Relaxed surfaces of CaGe2Ir (Cmcm)

Miller indices refer to the conventional cell with roughly a = 4.0 Å, b = 10.6 Å, c = 7.0 Å. A slab's termination, or an adsorbate's site, needn't be the most stable one. Unless it was free, the lattice is the bulk crystal's, which may come from another functional.

A (010) slab (4 Ca, 8 Ge and 4 Ir atoms), relaxed in RPBE:
16
Lattice="4.1344 0 0 0 7.1407 0 0 0 24.4571" pbc="T T F"
Ca 0 5.355 7.687
Ge 2.067 0.353 8.446
Ge 2.067 3.217 8.446
Ir 0 1.785 9.076
Ir 2.067 5.355 10.036
Ge 0 3.912 10.546
Ge 0 6.799 10.546
Ca 2.067 1.785 11.472
Ca 2.067 5.355 12.985
Ge 0 0.341 13.911
Ge 0 3.229 13.911
Ir 2.067 1.785 14.421
Ir 0 5.355 15.381
Ge 2.067 3.924 16.011
Ge 2.067 6.787 16.011
Ca 0 1.785 16.77

A (010) slab with C added as an adsorbate (1 C, 8 Ca, 16 Ge and 8 Ir atoms), relaxed in RPBE with the first 16 atoms held:
33
Lattice="4.1344 7.1407 0 -4.1344 7.1407 0 0 0 24.4571" pbc="T T F"
Ca 0 5.355 6.437
Ca 0 12.496 6.437
Ge -2.067 7.494 7.196
Ge 2.067 7.494 7.196
Ge -2.067 10.358 7.196
Ge 2.067 10.358 7.196
Ir 0 1.785 7.826
Ir 0 8.926 7.826
Ir -2.067 5.355 8.786
Ir 2.067 5.355 8.786
Ge 0 3.912 9.296
Ge 0 6.799 9.296
Ge 0 11.052 9.296
Ge 0 13.94 9.296
Ca -2.067 8.926 10.222
Ca 2.067 8.926 10.222
Ca 2.134 5.355 11.614
Ca -2.2 5.355 11.954
Ge 0.086 3.158 12.537
Ge 0.086 7.553 12.537
Ge -0.105 0.38 12.747
Ge -0.105 10.331 12.747
Ir -2.072 8.762 13.235
Ir 2.062 9.09 13.235
Ir 0.262 5.355 13.921
Ir -0.577 12.496 14.284
Ge 1.806 3.671 14.934
Ge -1.516 3.832 14.912
C -2.892 5.355 14.851
Ge -1.516 6.879 14.912
Ge 1.806 7.04 14.934
Ca 0.155 1.247 15.685
Ca 0.155 9.464 15.685

A (010) slab (8 Ca, 16 Ge and 8 Ir atoms), relaxed in RPBE with the first 16 atoms held:
32
Lattice="4.1344 7.1407 0 -4.1344 7.1407 0 0 0 24.4571" pbc="T T F"
Ca 0 5.355 6.437
Ca 0 12.496 6.437
Ge -2.067 7.494 7.196
Ge 2.067 7.494 7.196
Ge -2.067 10.358 7.196
Ge 2.067 10.358 7.196
Ir 0 1.785 7.826
Ir 0 8.926 7.826
Ir -2.067 5.355 8.786
Ir 2.067 5.355 8.786
Ge 0 3.912 9.296
Ge 0 6.799 9.296
Ge 0 11.052 9.296
Ge 0 13.94 9.296
Ca -2.067 8.926 10.222
Ca 2.067 8.926 10.222
Ca -2.056 5.355 11.738
Ca 2.077 5.355 11.738
Ge 0.01 0.343 12.675
Ge 0.009 3.227 12.676
Ge 0.009 7.484 12.676
Ge 0.01 10.368 12.675
Ir -2.058 8.927 13.19
Ir 2.076 8.925 13.19
Ir 0.011 5.355 14.145
Ir 0.013 12.496 14.143
Ge -2.056 3.922 14.779
Ge 2.08 3.923 14.778
Ge -2.056 6.789 14.779
Ge 2.08 6.788 14.778
Ca 0.012 1.784 15.539
Ca 0.012 8.927 15.539

A (010) slab with CH3 added as an adsorbate (1 C, 8 Ca, 16 Ge, 3 H and 8 Ir atoms), relaxed in RPBE with the first 16 atoms held:
36
Lattice="4.1344 7.1407 0 -4.1344 7.1407 0 0 0 24.4571" pbc="T T F"
Ca 0 5.355 6.437
Ca 0 12.496 6.437
Ge -2.067 7.494 7.196
Ge 2.067 7.494 7.196
Ge -2.067 10.358 7.196
Ge 2.067 10.358 7.196
Ir 0 1.785 7.826
Ir 0 8.926 7.826
Ir -2.067 5.355 8.786
Ir 2.067 5.355 8.786
Ge 0 3.912 9.296
Ge 0 6.799 9.296
Ge 0 11.052 9.296
Ge 0 13.94 9.296
Ca -2.067 8.926 10.222
Ca 2.067 8.926 10.222
Ca 2.066 5.344 11.717
Ca -2.069 5.367 11.717
Ge 0.009 0.355 12.698
Ge 0.009 3.216 12.698
Ge -0.011 7.495 12.697
Ge -0.011 10.356 12.697
Ir 2.066 8.926 13.17
Ir -2.068 8.926 13.281
Ir -0.002 5.356 14.124
Ir -0.002 12.495 14.124
Ge -2.069 3.968 14.658
Ge 2.066 6.743 14.658
Ge 2.065 3.886 14.813
Ge -2.07 6.825 14.813
Ca -0.254 1.785 15.761
Ca 0.241 8.926 15.755
C 1.998 8.926 17.638
H 1.461 8.035 18.028
H 1.461 9.816 18.028
H 2.932 8.926 18.24

A (010) slab with CH3 added as an adsorbate (1 C, 8 Ca, 16 Ge, 3 H and 8 Ir atoms), relaxed in RPBE with the first 16 atoms held:
36
Lattice="4.1344 7.1407 0 -4.1344 7.1407 0 0 0 24.4571" pbc="T T F"
Ca 0 5.355 6.437
Ca 0 12.496 6.437
Ge -2.067 7.494 7.196
Ge 2.067 7.494 7.196
Ge -2.067 10.358 7.196
Ge 2.067 10.358 7.196
Ir 0 1.785 7.826
Ir 0 8.926 7.826
Ir -2.067 5.355 8.786
Ir 2.067 5.355 8.786
Ge 0 3.912 9.296
Ge 0 6.799 9.296
Ge 0 11.052 9.296
Ge 0 13.94 9.296
Ca -2.067 8.926 10.222
Ca 2.067 8.926 10.222
Ca -2.07 5.345 11.737
Ca 2.068 5.324 11.739
Ge 0.004 0.316 12.691
Ge -0.021 3.198 12.651
Ge -0.008 7.455 12.692
Ge 0.018 10.342 12.658
Ir -2.068 8.897 13.184
Ir 2.065 8.869 13.28
Ir 0.001 5.333 14.156
Ir -0.004 12.479 14.164
Ge -2.068 3.947 14.776
Ge 2.065 3.922 14.752
Ge -2.067 6.799 14.826
Ge 2.062 6.779 14.812
Ca 0.029 1.818 15.525
Ca -0.028 8.962 15.528
C 2.027 7.193 16.948
H 2.123 6.165 17.321
H 1.088 7.58 17.391
H 2.85 7.767 17.419
